Relaxed structures from a DFT study of N on O's site in amorphous In-Ga-Zn oxide (In:Ga:Zn = 4:2:3)

They can include metastable forms and reference structures, such as a clean host or a free molecule. Learned potentials proposed many of the starting structures, and made any amorphous part.

A periodic cell (Ga16In32NO95Zn24, charge -1), relaxed in HSE06:
168
Lattice="12.9624 0 0 0 12.9624 0 0 0 12.9624" pbc="T T T"
Ga 0.821 9.031 0.023
In 1.129 5.621 0.276
O 2.351 10.017 0.304
Zn 4.625 4.2 0.507
Zn 2.644 1.628 0.639
Zn 1.557 11.798 0.625
O 9.626 12.309 0.625
Zn 4.947 11.751 0.768
O 12.65 11.983 0.784
O 9.723 5.158 0.945
Ga 9.621 1.122 1
In 6.254 1.675 1.032
O 12.881 4.105 1.183
O 3.068 12.728 1.243
O 4.053 7.349 1.324
In 9.735 7.35 1.335
O 7.605 7.599 1.252
O 12.472 9.053 1.265
Zn 5.926 6.685 1.442
In 7.466 9.644 1.391
In 11.026 10.761 1.379
O 11.268 1.704 1.486
O 6.248 3.628 1.544
O 1.042 1.812 1.746
Zn 3.485 9.198 1.747
O 5.248 10.079 1.894
Zn 11.225 4.809 1.994
O 1.16 6.384 2.148
O 9.58 9.411 2.119
O 5.542 0.09 2.234
O 8.219 1.249 2.227
O 3.777 4.391 2.446
In 12.643 0.284 2.539
O 11.189 6.78 2.72
In 3.078 6.389 2.92
Ga 0.34 3.183 2.955
In 0.075 7.964 2.998
Zn 7.306 12.637 3.022
O 2.197 8.749 3.151
O 7.529 10.746 3.232
O 11.183 11.918 3.178
In 3.393 12.702 3.229
Ga 6.177 4.15 3.284
O 6.074 5.98 3.269
O 11.746 4.048 3.705
Ga 3.368 3.198 3.807
O 1.3 12.133 3.833
Zn 8.605 1.943 4.036
Zn 9.059 9.718 4.046
O 12.873 1.693 4.123
O 7.764 3.705 4.083
O 1.673 3.873 4.083
In 5.671 10.204 4.064
O 3.146 1.43 4.309
Zn 11.204 5.847 4.443
O 12.581 9.47 4.405
Zn 1.765 10.218 4.377
O 3.848 11.113 4.434
O 5.088 3.245 4.547
Ga 6.638 7.1 4.589
O 5.226 8.263 4.623
O 8.233 8.026 4.662
O 7.362 0.526 4.83
O 2.918 6.329 4.958
O 12.902 6.687 5.018
In 11.735 11.31 5.069
Zn 11.521 2.584 5.195
In 1.27 0.619 5.48
In 5.772 1.616 5.637
O 9.671 2.281 5.61
In 1.241 5.206 5.607
O 9.698 10.814 5.582
O 9.887 5.61 5.779
O 6.376 10.924 5.909
In 8.21 4.286 5.963
In 3.585 8.026 5.96
Zn 8.025 11.926 5.967
O 12.321 0.007 6.158
O 6.965 6.107 6.165
O 1.857 9.244 6.165
In 12.904 8.374 6.268
Zn 4.137 11.389 6.418
O 12.537 3.775 6.531
In 8.911 7.355 6.563
O 4.825 0.312 6.877
O 2.32 12.146 6.872
O 1.92 1.933 6.959
O 6.949 2.71 7.013
O 10.885 7.92 7.045
O 12.368 10.311 7.023
Zn 10.969 4.636 7.241
O 4.305 9.577 7.21
O 1.858 4.773 7.521
O 4.349 6.747 7.519
Zn 6.37 9.842 7.539
O 8.371 9.222 7.575
In 10.348 9.938 7.594
In 8.983 1.878 7.658
Ga 0.898 3.193 7.787
O 9.202 3.973 7.759
O 7.99 12.903 7.826
Zn 3.18 0.792 7.898
Ga 6.282 6.423 7.954
In 1.24 10.783 7.968
Zn 11.801 12.924 8.02
O 0.289 7.69 8.287
Zn 5.99 12.797 8.431
O 10.762 1.516 8.529
O 8.211 6.573 8.486
O 10.449 11.645 8.648
O 5.758 4.776 8.728
In 3.55 5.206 8.673
O 6.175 8.135 8.71
Ga 6.412 3.057 8.827
Ga 11.503 7.324 8.841
O 11.028 5.53 8.964
In 4.149 8.56 9.065
O 5.84 11.013 9.069
Ga 8.829 12.072 9.271
O 0.205 12.2 9.27
O 5.614 1.518 9.365
O 0.354 2.616 9.406
Zn 8.989 5.013 9.407
O 2.251 9.69 9.497
In 8.228 8.483 9.597
O 10.402 8.703 9.572
O 8.049 2.689 9.696
O 3.123 0.451 9.765
O 3.294 3.565 9.819
O 3.091 6.856 9.996
Zn 11.443 2.238 10.104
In 1.17 7.833 10.199
In 1.218 0.893 10.343
O 8.285 10.64 10.294
Zn 11.994 5.18 10.647
O 12.181 7.165 10.702
O 9.015 0.087 10.84
In 6.194 10.333 11.095
In 4.702 0.873 11.151
Ga 8.108 1.652 11.192
Ga 2.248 3.85 11.218
O 4.357 8.97 11.177
In 3.049 10.777 11.221
O 0.782 4.95 11.303
O 8.527 5.175 11.264
O 7.161 8.365 11.316
In 12.373 11.721 11.335
O 12.193 0.911 11.399
Ga 11.14 8.747 11.357
O 12.951 9.549 11.381
O 11.161 3.634 11.547
O 1.48 12.108 11.641
N 4.762 11.801 11.815
O 1.603 2.281 12.012
Zn 7.395 6.603 11.977
O 10.679 10.608 11.95
Ga 8.986 11.495 12.001
O 6.644 1.11 12.082
In 3.888 7.027 12.078
O 1.675 7.515 12.328
Ga 9.542 4.175 12.399
O 10.001 7.845 12.384
O 3.046 4.956 12.572
O 5.634 5.922 12.594
O 9.004 2.386 12.666
O 7.405 10.922 12.812
O 4.352 2.182 12.926
In 12.575 2.376 12.916
